Relaxed surfaces of Mg3In4 (I4/mmm)

Miller indices refer to the conventional cell with roughly a = 3.2 Å, c = 30.5 Å. A slab's termination, or an adsorbate's site, needn't be the most stable one. Unless it was free, the lattice is the bulk crystal's, which may come from another functional.

A (001) slab (4 In and 3 Mg atoms), relaxed in r2SCAN:
7
Lattice="3.2501 0 0 0 3.2501 0 0 0 27.301" pbc="T T F"
In 0 0 7.105
Mg 1.625 1.625 9.293
In 0 0 11.479
Mg 1.625 1.625 13.65
In 0 0 15.822
Mg 1.625 1.625 18.008
In 0 0 20.196

A (001) slab with Cl added as an adsorbate (1 Cl, 16 In and 12 Mg atoms), relaxed in r2SCAN with the first 16 atoms held:
29
Lattice="6.5001 0 0 0 6.5001 0 0 0 27.301" pbc="T T F"
In 0 0 5.855
In 3.25 0 5.855
In 0 3.25 5.855
In 3.25 3.25 5.855
Mg 1.625 1.625 8.043
Mg 4.875 1.625 8.043
Mg 1.625 4.875 8.043
Mg 4.875 4.875 8.043
In 0 0 10.229
In 3.25 0 10.229
In 0 3.25 10.229
In 3.25 3.25 10.229
Mg 1.625 1.625 12.4
Mg 4.875 1.625 12.4
Mg 1.625 4.875 12.4
Mg 4.875 4.875 12.4
In 0.012 0.005 14.578
In 3.248 0.006 14.578
In 0.026 3.255 14.552
In 3.235 3.255 14.552
Mg 4.885 1.675 16.736
Mg 4.885 4.845 16.735
Mg 1.635 1.614 16.83
Mg 1.635 4.909 16.831
In 3.301 3.263 18.933
In 6.472 3.263 18.934
In 3.322 0.012 19.003
In 6.451 0.012 19.004
Cl 1.636 0.015 21.043

A (001) slab with Cl added as an adsorbate (1 Cl, 16 In and 12 Mg atoms), relaxed in r2SCAN with the first 16 atoms held:
29
Lattice="6.5001 0 0 0 6.5001 0 0 0 27.301" pbc="T T F"
In 0 0 5.855
In 3.25 0 5.855
In 0 3.25 5.855
In 3.25 3.25 5.855
Mg 1.625 1.625 8.043
Mg 4.875 1.625 8.043
Mg 1.625 4.875 8.043
Mg 4.875 4.875 8.043
In 0 0 10.229
In 3.25 0 10.229
In 0 3.25 10.229
In 3.25 3.25 10.229
Mg 1.625 1.625 12.4
Mg 4.875 1.625 12.4
Mg 1.625 4.875 12.4
Mg 4.875 4.875 12.4
In 3.225 3.225 14.533
In 0.009 0.009 14.584
In 6.492 3.252 14.596
In 3.252 6.492 14.596
Mg 1.622 1.622 16.842
Mg 4.875 1.644 16.816
Mg 4.839 4.839 16.761
Mg 1.644 4.875 16.816
In 6.404 6.404 18.899
In 3.217 0.001 19.025
In 0.001 3.217 19.025
In 3.271 3.271 18.981
Cl 0.552 0.552 21.174
